Relaxed structures from a DFT study of these cases:
- tetraisopropoxohafnium adsorbed on a full inhibitor layer of bis(dimethylamino)dimethylsilane (bound by SiMe2(NMe2)2 + H* → SiC4H12N* + C2H7N; 2.1 per nm²) on amorphous SiO2 with 4.1 OH per nm²
- the reaction O-H* + Hf(OiPr)4 → O-Hf(OiPr)3* + iPrOH (Hf(OiPr)4 = tetraisopropoxohafnium) at a full inhibitor layer of bis(dimethylamino)dimethylsilane (bound by SiMe2(NMe2)2 + H* → SiC4H12N* + C2H7N; 2.1 per nm²) on amorphous SiO2 with 4.1 OH per nm²
- the reaction O-[C4H12NSi]* + Hf(OiPr)4 → O-Hf(OiPr)3* + [C4H12NSi]OiPr (Hf(OiPr)4 = tetraisopropoxohafnium) at a full inhibitor layer of bis(dimethylamino)dimethylsilane (bound by SiMe2(NMe2)2 + H* → SiC4H12N* + C2H7N; 2.1 per nm²) on amorphous SiO2 with 4.1 OH per nm²
- tetraisopropoxohafnium adsorbed on a full inhibitor layer of bis(dimethylamino)dimethylsilane (bound by SiMe2(NMe2)2 + H* → SiC4H12N* + C2H7N; 2.1 per nm²), less one molecule per cell, on amorphous SiO2 with 4.1 OH per nm²
- the reaction O-H* + Hf(OiPr)4 → O-Hf(OiPr)3* + iPrOH (Hf(OiPr)4 = tetraisopropoxohafnium) at a full inhibitor layer of bis(dimethylamino)dimethylsilane (bound by SiMe2(NMe2)2 + H* → SiC4H12N* + C2H7N; 2.1 per nm²), less one molecule per cell, on amorphous SiO2 with 4.1 OH per nm²
- the reaction O-[C4H12NSi]* + Hf(OiPr)4 → O-Hf(OiPr)3* + [C4H12NSi]OiPr (Hf(OiPr)4 = tetraisopropoxohafnium) at a full inhibitor layer of bis(dimethylamino)dimethylsilane (bound by SiMe2(NMe2)2 + H* → SiC4H12N* + C2H7N; 2.1 per nm²), less one molecule per cell, on amorphous SiO2 with 4.1 OH per nm²

They can include metastable forms and reference structures, such as a clean host or a free molecule. Learned potentials proposed many of the starting structures, and made any amorphous part.

A slab (C20H62HfN2O64Si31), relaxed in r2SCAN+rVV10 with the first 34 atoms held:
180
Lattice="12.0481 0 0 -0.1842 12.0409 0 0 0 30" pbc="T T F"
H 6.495 8.504 6
H 1.397 2.37 6.221
H 5.891 4.253 6.189
H 11.44 11.547 6.236
O 0.269 11.591 6.618
O 0.771 2.226 6.933
O 8.161 3.645 7.092
H 10.633 4.226 7.212
Si 6.606 3.958 7.436
Si 6.571 8.685 7.449
Si 0.771 0.764 7.654
O 7.192 10.182 7.744
H 2.94 4.14 7.884
Si 9.444 3.98 8.027
O 5.941 2.668 8.148
O 7.549 7.546 8.092
O 5.076 8.57 8.086
O 2.237 0.405 8.21
O 6.488 5.182 8.481
O 9.145 0.083 8.704
O 11.695 0.874 8.784
O 9.067 5.368 8.81
O 3.884 10.753 8.875
O 9.703 2.679 8.951
Si 7.654 6.183 8.968
Si 7.948 10.878 9.001
Si 3.326 0.06 9.346
Si 10.2 1.178 9.301
Si 4.285 9.267 9.312
O 8.806 9.659 9.647
O 2.968 8.441 9.835
O 6.863 11.426 10.101
O 5.329 9.28 10.562
O 2.308 11.819 10.685
Si 3.02 4.296 9.331
O 3.007 5.89 9.475
O 4.472 1.164 9.661
Si 5.365 2.514 9.662
O 4.391 3.749 9.99
O 1.814 3.581 10.146
O 7.32 6.455 10.525
Si 2.846 7.025 10.582
O 6.557 2.623 10.77
O 10.342 1.079 10.898
Si 9.191 9.489 11.223
O 1.401 6.798 11.29
O 11.741 3.264 11.533
O 10.66 10.04 11.528
O 4.129 7.035 11.588
Si 1.311 3.308 11.664
O 9.015 7.975 11.731
Si 7.09 11.492 11.706
O 9.062 3.165 11.827
Si 10.485 2.329 11.914
Si 4.971 8.4 11.92
O 7.967 0.858 12.035
Si 7.6 2.422 11.991
Si 7.673 7.093 11.963
Si 2.006 0.282 12.142
O 8.146 10.35 12.109
O 1.965 1.918 12.22
O 0.321 11.812 12.372
O 6.409 7.967 12.515
O 1.708 4.577 12.628
O 5.842 11.354 12.721
Si 1.173 6.12 12.754
Si 11.402 10.62 12.845
O 3.992 9.259 12.872
O 7.996 5.982 13.067
O 2.751 11.612 13.266
O 10.757 1.82 13.4
O 11.722 6.104 13.381
O 0.217 9.358 13.379
O 7.06 2.788 13.468
H 9.31 3.868 13.579
O 1.94 7.185 13.731
O 10.347 11.267 13.913
Si 3.371 10.28 13.968
Si 1.141 8.474 14.376
H 7.979 10.374 14.393
Si 5.948 11.326 14.379
Si 10.302 0.746 14.531
O 9.315 4.225 14.478
Si 8.594 5.678 14.541
O 8.741 1.08 14.815
O 6.209 0.788 14.934
Si 7.351 1.929 14.853
O 2.283 9.494 14.892
O 7.141 10.352 14.868
O 4.563 10.725 14.946
H 1.381 2.776 15.035
Si 11.328 6.451 14.95
O 9.739 6.757 14.978
H 4.545 6.366 15.207
H 5.373 7.923 15.168
H 2.516 4.091 15.361
O 0.109 7.788 15.426
O 7.435 5.63 15.647
O 11.218 0.878 15.827
C 1.843 3.368 15.829
C 5.025 7.125 15.829
O 11.718 5.24 15.916
H 7.273 3.826 16.031
O 7.179 2.866 16.142
H 11.27 1.755 16.331
H 2.458 2.696 16.432
H 4.273 7.56 16.492
H 7.868 8.498 16.623
Si 0.547 4.216 16.845
Si 6.492 6.472 16.757
H 9.702 4.053 16.972
H 10.409 9.293 17.136
H 4.074 5.057 17.246
H 6.053 10.729 17.216
H 4.696 0.622 17.438
N 11.465 3.002 17.429
C 7.568 7.821 17.427
H 0.783 9.865 17.391
H 11.804 11.308 17.36
H 4.966 3.564 17.599
C 10.123 3.468 17.787
H 3.712 10.21 17.792
C 4.79 4.598 17.927
H 1.826 6.033 17.944
H 8.478 7.435 17.889
C 0.006 10.414 17.93
H 6.322 1.068 17.96
H 9.468 2.608 17.955
N 6.021 5.364 17.969
C 10.827 9.538 18.122
C 5.464 0.437 18.194
H 0.952 1.781 18.22
H 11.886 7.671 18.239
H 7.034 8.417 18.171
C 5.673 11.011 18.206
C 1.251 5.166 18.278
C 12.012 2.154 18.497
C 4.495 10.112 18.548
H 11.362 1.287 18.647
H 7.215 3.739 18.614
H 4.805 9.066 18.592
H 10.128 4.076 18.703
C 11.182 8.247 18.84
O 9.841 10.243 18.843
H 1.915 4.542 18.879
H 4.332 4.564 18.923
C 6.991 4.781 18.879
H 7.925 5.345 18.859
H 0.454 5.531 18.93
H 0.408 10.706 18.904
H 10.294 7.64 19.024
O 6.715 10.807 19.132
H 5.075 0.725 19.174
H 0.044 2.694 19.45
H 4.081 10.387 19.521
H 11.645 8.467 19.806
H 6.618 4.795 19.91
Hf 8.378 10.549 20.054
H 6.386 7.284 20.218
H 9.618 2.572 20.538
H 8.775 6.464 20.742
O 8.931 0.067 21.125
H 11.457 0.886 21.177
O 8.203 9.014 21.196
C 6.282 7.581 21.265
H 5.626 8.452 21.309
H 8.08 2.544 21.412
C 9.158 2.412 21.515
C 8.605 6.737 21.786
H 5.806 6.761 21.808
C 7.641 7.91 21.861
C 9.476 1.009 22.01
C 10.972 0.776 22.15
H 9.539 3.167 22.207
H 9.565 7.003 22.231
H 8.204 5.866 22.309
H 10.983 11.808 22.517
H 11.42 1.49 22.845
H 7.507 8.188 22.916
H 9.002 0.866 22.992

A slab (C20H62HfN2O64Si31), relaxed in r2SCAN+rVV10 with the first 34 atoms held:
180
Lattice="12.0481 0 0 -0.1842 12.0409 0 0 0 30" pbc="T T F"
H 6.495 8.504 6
H 1.397 2.37 6.221
H 5.891 4.253 6.189
H 11.44 11.547 6.236
O 0.269 11.591 6.618
O 0.771 2.226 6.933
O 8.161 3.645 7.092
H 10.633 4.226 7.212
Si 6.606 3.958 7.436
Si 6.571 8.685 7.449
Si 0.771 0.764 7.654
O 7.192 10.182 7.744
H 2.94 4.14 7.884
Si 9.444 3.98 8.027
O 5.941 2.668 8.148
O 7.549 7.546 8.092
O 5.076 8.57 8.086
O 2.237 0.405 8.21
O 6.488 5.182 8.481
O 9.145 0.083 8.704
O 11.695 0.874 8.784
O 9.067 5.368 8.81
O 3.884 10.753 8.875
O 9.703 2.679 8.951
Si 7.654 6.183 8.968
Si 7.948 10.878 9.001
Si 3.326 0.06 9.346
Si 10.2 1.178 9.301
Si 4.285 9.267 9.312
O 8.806 9.659 9.647
O 2.968 8.441 9.835
O 6.863 11.426 10.101
O 5.329 9.28 10.562
O 2.308 11.819 10.685
Si 3.016 4.295 9.331
O 3.031 5.892 9.46
O 4.472 1.161 9.658
Si 5.365 2.512 9.666
O 4.381 3.741 9.991
O 1.8 3.611 10.159
O 7.303 6.459 10.517
Si 2.861 7.021 10.568
O 6.532 2.617 10.797
O 10.346 1.093 10.902
Si 9.174 9.465 11.22
O 1.414 6.805 11.264
O 11.719 3.277 11.546
O 10.658 9.997 11.475
O 4.133 7.036 11.588
Si 1.284 3.32 11.669
Si 7.088 11.501 11.705
O 9.039 3.166 11.77
O 8.992 7.957 11.754
Si 10.45 2.354 11.928
Si 4.972 8.402 11.921
O 7.967 0.859 12.039
Si 7.605 2.432 12.001
Si 7.659 7.055 11.968
Si 1.989 0.295 12.129
O 8.133 10.338 12.108
O 1.953 1.93 12.215
O 0.299 11.825 12.315
O 6.403 7.945 12.527
O 1.66 4.59 12.645
Si 1.143 6.139 12.717
O 5.832 11.371 12.717
Si 11.413 10.604 12.766
O 3.996 9.26 12.879
O 7.95 5.892 13.032
O 11.656 6.217 13.246
O 0.272 9.37 13.288
O 2.713 11.609 13.263
O 10.761 1.81 13.407
O 7.076 2.768 13.495
H 4.993 5.44 13.666
O 1.909 7.166 13.74
O 10.34 11.215 13.83
Si 3.354 10.287 13.96
H 7.837 10.207 14.199
Si 1.125 8.484 14.338
Si 5.927 11.337 14.373
Si 10.305 0.682 14.473
Si 8.535 5.626 14.52
H 4.865 3.949 14.593
O 9.271 4.174 14.555
C 4.722 5.03 14.644
O 8.747 0.985 14.779
H 3.66 5.233 14.792
Si 11.247 6.527 14.812
O 7.122 10.348 14.832
Si 7.399 1.89 14.856
O 9.652 6.771 14.875
O 2.271 9.484 14.884
O 4.531 10.761 14.941
O 6.218 0.783 14.969
H 2.11 3.627 15.134
H 10.097 4.125 15.058
H 5.827 8.157 15.106
O 0.017 7.844 15.349
H 0.882 2.409 15.531
O 7.358 5.635 15.609
O 11.618 5.233 15.686
O 11.223 0.833 15.779
C 1.535 3.178 15.947
Si 5.73 5.849 15.965
C 5.437 7.677 16.005
H 7.535 3.713 16.139
H 4.366 7.887 16.067
H 9.382 10.56 16.12
O 7.301 2.777 16.192
H 11.196 0.13 16.473
H 2.245 2.686 16.613
H 3.062 0.281 16.829
H 4.383 3.467 16.811
Si 0.539 4.474 16.808
H 2.337 6.174 16.773
H 5.913 8.171 16.855
H 8.296 8.657 17.133
H 10.048 8.419 17.224
C 9.429 10.484 17.212
H 2.958 9.775 17.311
H 8.74 0.397 17.533
N 5.429 5.151 17.496
C 1.614 5.824 17.517
H 7.385 11.112 17.48
C 9.218 9.028 17.586
O 10.74 10.924 17.599
H 4.615 0.45 17.659
C 4.811 3.864 17.73
C 3.533 0.432 17.804
H 10.131 5.37 17.831
H 1.025 6.689 17.833
C 8.382 11.399 17.821
N 11.472 3.75 17.887
H 0.504 1.962 18.117
H 5.535 3.126 18.098
H 3.22 1.401 18.198
H 9.398 3.809 18.227
H 4.478 9.961 18.192
C 3.391 9.997 18.288
C 10.291 4.434 18.371
H 2.184 5.468 18.377
H 10.827 1.839 18.477
H 4.005 3.95 18.472
H 6.549 6.638 18.476
C 11.707 2.491 18.561
C 6.071 5.68 18.683
H 9.147 8.913 18.673
C 2.937 11.368 18.759
H 8.415 11.331 18.913
O 1.53 11.383 18.902
H 3.077 9.225 18.995
H 6.845 4.995 19.062
Hf 11.803 10.747 19.251
H 10.359 4.671 19.444
H 5.343 5.835 19.491
H 11.419 6.953 19.453
H 11.916 2.628 19.632
H 3.373 11.572 19.747
O 11.789 8.917 19.79
H 1.731 7.252 20.194
C 11.655 7.613 20.3
O 10.946 11.81 20.595
H 9.577 7.887 20.83
H 9.648 1.131 20.864
C 0.922 7.17 20.919
H 0.861 6.131 21.253
C 10.508 7.56 21.295
H 8.605 10.895 21.394
C 10.256 0.439 21.467
H 10.369 6.543 21.667
H 1.159 7.799 21.78
H 11.719 1.944 21.971
H 10.719 8.215 22.144
C 9.153 11.473 22.14
C 11.057 1.242 22.479
H 9.742 10.782 22.747
H 8.43 11.974 22.787
H 11.668 0.571 23.087
H 10.393 1.804 23.139

A slab (C20H62HfN2O64Si31), relaxed in r2SCAN+rVV10 with the first 34 atoms held:
180
Lattice="12.0481 0 0 -0.1842 12.0409 0 0 0 30" pbc="T T F"
H 6.495 8.504 6
H 1.397 2.37 6.221
H 5.891 4.253 6.189
H 11.44 11.547 6.236
O 0.269 11.591 6.618
O 0.771 2.226 6.933
O 8.161 3.645 7.092
H 10.633 4.226 7.212
Si 6.606 3.958 7.436
Si 6.571 8.685 7.449
Si 0.771 0.764 7.654
O 7.192 10.182 7.744
H 2.94 4.14 7.884
Si 9.444 3.98 8.027
O 5.941 2.668 8.148
O 7.549 7.546 8.092
O 5.076 8.57 8.086
O 2.237 0.405 8.21
O 6.488 5.182 8.481
O 9.145 0.083 8.704
O 11.695 0.874 8.784
O 9.067 5.368 8.81
O 3.884 10.753 8.875
O 9.703 2.679 8.951
Si 7.654 6.183 8.968
Si 7.948 10.878 9.001
Si 3.326 0.06 9.346
Si 10.2 1.178 9.301
Si 4.285 9.267 9.312
O 8.806 9.659 9.647
O 2.968 8.441 9.835
O 6.863 11.426 10.101
O 5.329 9.28 10.562
O 2.308 11.819 10.685
Si 3.014 4.298 9.332
O 3.024 5.895 9.463
O 4.471 1.163 9.658
Si 5.363 2.513 9.666
O 4.38 3.744 9.99
O 1.801 3.616 10.165
O 7.312 6.455 10.521
Si 2.857 7.023 10.574
O 6.53 2.619 10.797
O 10.346 1.094 10.901
Si 9.18 9.469 11.218
O 1.415 6.805 11.28
O 11.72 3.279 11.548
O 10.664 10.003 11.472
O 4.134 7.034 11.588
Si 1.285 3.324 11.677
Si 7.094 11.503 11.704
O 9.038 3.172 11.762
O 9 7.961 11.753
Si 10.449 2.358 11.924
Si 4.975 8.399 11.919
O 7.965 0.864 12.043
Si 7.606 2.438 11.999
Si 7.669 7.057 11.97
Si 1.993 0.298 12.129
O 8.141 10.344 12.106
O 1.957 1.934 12.217
O 0.301 11.834 12.321
O 6.408 7.945 12.521
O 1.657 4.591 12.659
Si 1.143 6.141 12.736
O 5.837 11.365 12.713
Si 11.414 10.612 12.766
O 3.996 9.258 12.875
O 7.969 5.905 13.045
O 11.658 6.22 13.274
O 0.278 9.381 13.288
O 2.72 11.613 13.26
O 10.751 1.814 13.404
O 7.084 2.782 13.494
H 4.957 5.35 13.688
O 1.909 7.174 13.753
O 10.331 11.218 13.826
Si 3.361 10.289 13.955
H 7.875 10.247 14.224
Si 1.129 8.499 14.342
Si 5.939 11.341 14.368
Si 10.297 0.686 14.467
Si 8.554 5.62 14.53
O 9.302 4.173 14.554
H 4.853 3.911 14.695
C 4.708 4.992 14.692
O 8.744 0.998 14.792
Si 11.263 6.539 14.844
O 7.145 10.373 14.841
Si 7.391 1.9 14.855
H 3.647 5.199 14.851
O 9.662 6.764 14.912
H 5.873 8.114 14.945
O 2.277 9.497 14.887
O 4.546 10.756 14.931
O 6.211 0.792 14.954
H 10.153 4.132 15.011
O 0.017 7.876 15.358
O 7.363 5.593 15.608
O 11.693 5.265 15.723
O 11.225 0.83 15.767
H 2.117 3.506 15.852
C 5.501 7.707 15.885
Si 5.74 5.875 15.954
H 4.439 7.954 15.968
H 0.71 2.48 16.129
H 7.493 3.729 16.13
O 7.272 2.789 16.188
H 9.451 10.42 16.228
H 11.191 0.127 16.466
C 1.358 3.23 16.589
H 6.024 8.241 16.681
H 3.11 11.888 16.769
H 4.425 3.527 16.934
H 2.341 6.272 16.963
Si 0.428 4.739 17.113
C 9.535 10.428 17.322
H 1.864 2.756 17.433
H 10.311 8.419 17.43
H 8.699 0.283 17.533
H 10.912 2.446 17.547
N 5.405 5.29 17.524
H 8.545 8.52 17.462
H 3.11 9.498 17.467
H 4.72 10.203 17.635
H 7.455 10.91 17.608
O 10.81 10.999 17.635
C 1.543 6.109 17.695
H 9.47 3.442 17.783
C 4.814 4.005 17.831
H 1.028 7.062 17.835
C 9.465 8.994 17.812
C 3.109 11.626 17.833
C 8.433 11.298 17.899
C 3.697 10.239 18.012
H 5.09 0.718 18.208
C 10.46 3.196 18.196
H 5.546 3.32 18.277
N 11.309 4.37 18.311
O 1.761 11.629 18.263
H 6.435 6.877 18.448
H 3.594 1.61 18.513
H 3.984 4.122 18.542
C 4.074 0.635 18.601
H 2.024 5.838 18.638
C 5.97 5.923 18.699
H 9.724 5.714 18.754
H 9.484 8.959 18.905
H 8.497 11.313 18.991
C 10.709 5.399 19.136
H 3.702 9.973 19.073
Hf 0.132 11.039 19.056
H 10.297 2.737 19.18
H 6.737 5.29 19.168
H 11.346 6.282 19.184
H 5.194 6.116 19.452
H 4.127 0.368 19.66
O 0.339 9.293 19.828
H 0.626 2.715 19.858
H 10.56 5.033 20.161
O 11.85 0.232 20.432
H 0.864 7.42 20.411
H 1.902 1.851 20.741
C 0.92 2.322 20.833
C 0.556 8.369 20.871
H 10.517 7.822 20.965
H 2.586 9.027 21.19
C 11.956 1.307 21.339
H 10.967 1.785 21.396
H 1.002 3.162 21.527
C 11.309 8.156 21.637
C 1.677 8.861 21.77
H 10.997 9.096 22.1
H 1.386 9.804 22.241
H 11.437 7.407 22.42
H 1.895 8.135 22.556
H 1.267 0.316 22.682
C 0.273 0.77 22.713
H 11.603 0.013 23.031
H 0.284 1.571 23.453

A slab (C8H34N2O60Si31), relaxed in r2SCAN+rVV10 with the first 34 atoms held:
135
Lattice="12.0481 0 0 -0.1842 12.0409 0 0 0 27.5" pbc="T T F"
H 6.495 8.504 6
H 1.397 2.37 6.221
H 5.891 4.253 6.189
H 11.44 11.547 6.235
O 0.269 11.591 6.618
O 0.771 2.226 6.933
O 8.161 3.645 7.092
H 10.633 4.226 7.212
Si 6.606 3.958 7.436
Si 6.571 8.685 7.449
Si 0.771 0.764 7.654
O 7.192 10.182 7.743
H 2.94 4.14 7.884
Si 9.444 3.98 8.027
O 5.941 2.668 8.148
O 7.549 7.546 8.092
O 5.076 8.57 8.086
O 2.237 0.405 8.21
O 6.488 5.182 8.481
O 9.145 0.083 8.704
O 11.695 0.874 8.784
O 9.067 5.368 8.81
O 3.884 10.753 8.875
O 9.703 2.679 8.951
Si 7.654 6.183 8.968
Si 7.948 10.878 9
Si 3.326 0.06 9.347
Si 10.2 1.178 9.301
Si 4.285 9.267 9.312
O 8.806 9.659 9.647
O 2.968 8.441 9.835
O 6.863 11.426 10.101
O 5.329 9.28 10.562
O 2.308 11.819 10.685
Si 3.013 4.298 9.332
O 3.025 5.895 9.463
O 4.471 1.163 9.658
Si 5.363 2.514 9.665
O 4.38 3.743 9.99
O 1.8 3.615 10.166
O 7.31 6.459 10.518
Si 2.861 7.023 10.574
O 6.532 2.623 10.794
O 10.349 1.093 10.902
Si 9.18 9.47 11.218
O 1.42 6.802 11.281
O 10.666 10.005 11.468
O 11.725 3.275 11.557
O 4.138 7.037 11.586
Si 1.291 3.322 11.678
Si 7.091 11.5 11.706
O 9.042 3.169 11.759
O 9.002 7.963 11.751
Si 10.451 2.357 11.923
Si 4.978 8.402 11.922
O 7.963 0.864 12.038
Si 7.607 2.438 11.996
Si 7.67 7.058 11.968
Si 1.998 0.297 12.13
O 8.148 10.35 12.107
O 1.962 1.932 12.218
O 0.303 11.836 12.324
O 6.411 7.946 12.522
O 1.663 4.587 12.661
Si 1.149 6.136 12.737
O 5.841 11.357 12.72
Si 11.428 10.601 12.757
O 4 9.257 12.882
O 7.974 5.899 13.031
O 11.665 6.216 13.275
O 0.299 9.373 13.265
O 2.723 11.609 13.259
O 10.751 1.8 13.404
O 7.091 2.787 13.491
H 4.968 5.432 13.654
O 1.919 7.166 13.754
O 10.356 11.197 13.843
Si 3.366 10.289 13.963
Si 1.14 8.493 14.334
H 7.876 10.244 14.256
Si 10.277 0.666 14.445
Si 5.937 11.343 14.38
O 9.331 4.18 14.526
Si 8.562 5.616 14.516
H 4.874 3.943 14.587
C 4.719 5.022 14.637
O 8.736 0.98 14.776
H 3.656 5.211 14.803
Si 11.261 6.546 14.841
O 6.204 0.803 14.942
Si 7.39 1.901 14.85
O 9.661 6.768 14.899
O 2.277 9.496 14.887
O 7.141 10.381 14.863
O 4.542 10.762 14.943
H 10.161 4.147 15.023
H 5.85 8.116 15.019
O 0.014 7.888 15.343
O 7.37 5.574 15.59
H 2.091 3.498 15.735
O 11.688 5.284 15.736
O 11.196 0.827 15.774
Si 5.745 5.845 15.946
C 5.518 7.68 15.962
H 0.671 2.514 16.072
H 7.488 3.737 16.119
H 4.466 7.939 16.105
O 7.313 2.788 16.183
H 11.294 0.063 16.344
C 1.364 3.234 16.509
H 6.091 8.177 16.747
H 4.37 3.48 16.799
H 2.446 6.236 16.812
Si 0.5 4.764 17.086
H 1.9 2.739 17.32
N 5.418 5.169 17.479
H 10.962 2.516 17.632
C 1.674 6.117 17.578
C 4.774 3.894 17.721
H 1.184 7.084 17.701
H 9.567 3.586 17.828
H 5.478 3.16 18.132
C 10.54 3.302 18.258
H 3.947 4.01 18.435
N 11.45 4.432 18.356
H 2.184 5.868 18.512
H 6.508 6.67 18.471
C 6.023 5.715 18.678
H 9.953 5.89 18.758
H 6.781 5.035 19.091
C 10.897 5.499 19.17
H 10.346 2.881 19.251
H 11.6 6.327 19.256
H 5.268 5.883 19.457
H 10.685 5.133 20.182

A slab (C8H34N2O60Si31), relaxed in r2SCAN+rVV10 with the first 34 atoms held:
135
Lattice="12.0481 0 0 -0.1842 12.0409 0 0 0 27.5" pbc="T T F"
H 6.495 8.504 6
H 1.397 2.37 6.221
H 5.891 4.253 6.189
H 11.44 11.547 6.235
O 0.269 11.591 6.618
O 0.771 2.226 6.933
O 8.161 3.645 7.092
H 10.633 4.226 7.212
Si 6.606 3.958 7.436
Si 6.571 8.685 7.449
Si 0.771 0.764 7.654
O 7.192 10.182 7.743
H 2.94 4.14 7.884
Si 9.444 3.98 8.027
O 5.941 2.668 8.148
O 7.549 7.546 8.092
O 5.076 8.57 8.086
O 2.237 0.405 8.21
O 6.488 5.182 8.481
O 9.145 0.083 8.704
O 11.695 0.874 8.784
O 9.067 5.368 8.81
O 3.884 10.753 8.875
O 9.703 2.679 8.951
Si 7.654 6.183 8.968
Si 7.948 10.878 9
Si 3.326 0.06 9.347
Si 10.2 1.178 9.301
Si 4.285 9.267 9.312
O 8.806 9.659 9.647
O 2.968 8.441 9.835
O 6.863 11.426 10.101
O 5.329 9.28 10.562
O 2.308 11.819 10.685
Si 3.012 4.293 9.328
O 3.017 5.889 9.459
O 4.469 1.163 9.658
Si 5.36 2.514 9.663
O 4.377 3.744 9.99
O 1.798 3.593 10.145
O 7.313 6.454 10.521
Si 2.856 7.021 10.565
O 6.528 2.626 10.787
O 10.349 1.091 10.901
Si 9.177 9.48 11.226
O 1.405 6.804 11.258
O 11.719 3.279 11.543
O 10.654 10.018 11.521
O 4.132 7.033 11.579
O 9.034 3.173 11.746
Si 1.286 3.309 11.657
O 9.001 7.967 11.746
Si 7.086 11.501 11.709
Si 10.443 2.36 11.915
Si 4.974 8.397 11.918
O 7.955 0.868 12.035
Si 7.601 2.44 11.989
Si 7.671 7.066 11.966
Si 1.996 0.281 12.136
O 8.14 10.353 12.108
O 1.946 1.919 12.213
O 0.314 11.801 12.354
O 6.404 7.94 12.519
O 1.675 4.582 12.625
Si 1.152 6.128 12.709
O 5.835 11.361 12.725
Si 11.408 10.602 12.824
O 3.998 9.249 12.879
O 7.978 5.918 13.043
O 11.675 6.173 13.274
O 2.73 11.6 13.263
O 10.742 1.824 13.399
O 0.223 9.341 13.361
O 7.073 2.793 13.479
H 5.185 5.482 13.506
O 1.922 7.159 13.721
O 10.372 11.245 13.911
Si 3.364 10.275 13.966
H 4.844 4.016 14.407
Si 1.135 8.456 14.363
Si 5.929 11.348 14.384
Si 10.294 0.721 14.501
O 9.277 4.135 14.505
C 4.789 5.105 14.451
H 3.739 5.402 14.496
Si 8.555 5.595 14.519
H 7.973 10.428 14.453
O 8.725 0.995 14.771
Si 7.38 1.908 14.838
Si 11.288 6.46 14.849
O 6.188 0.815 14.933
H 1.049 2.657 14.853
H 10.152 4.082 14.909
O 9.694 6.697 14.936
O 2.28 9.467 14.885
O 7.118 10.381 14.89
O 4.541 10.748 14.945
H 5.817 8.132 15.028
H 2.436 3.705 15.156
O 0.08 7.754 15.397
C 1.645 3.129 15.637
O 7.367 5.558 15.602
O 11.66 5.129 15.685
O 11.174 0.868 15.833
Si 5.723 5.839 15.873
C 5.527 7.674 15.975
H 7.48 3.742 16.108
H 2.117 2.329 16.21
O 7.304 2.793 16.175
H 4.49 7.95 16.179
H 11.181 1.733 16.315
H 4.467 3.334 16.513
Si 0.552 4.198 16.676
H 6.156 8.137 16.736
H 9.794 4.436 17.245
N 5.243 5.105 17.343
H 2.359 5.735 17.387
N 11.449 3.145 17.472
C 4.731 3.754 17.482
C 1.454 5.324 17.846
H 5.468 3.084 17.938
H 9.437 2.909 18.047
C 10.182 3.703 17.951
H 0.917 1.824 18.124
H 3.833 3.752 18.113
H 0.819 6.16 18.148
C -0.027 2.242 18.476
H 5.984 6.69 18.512
C 5.609 5.673 18.626
H 11.34 1.406 18.655
H 1.762 4.795 18.75
H 10.295 4.192 18.928
H 6.386 5.077 19.126
H 4.74 5.71 19.297
H 0.149 2.752 19.432
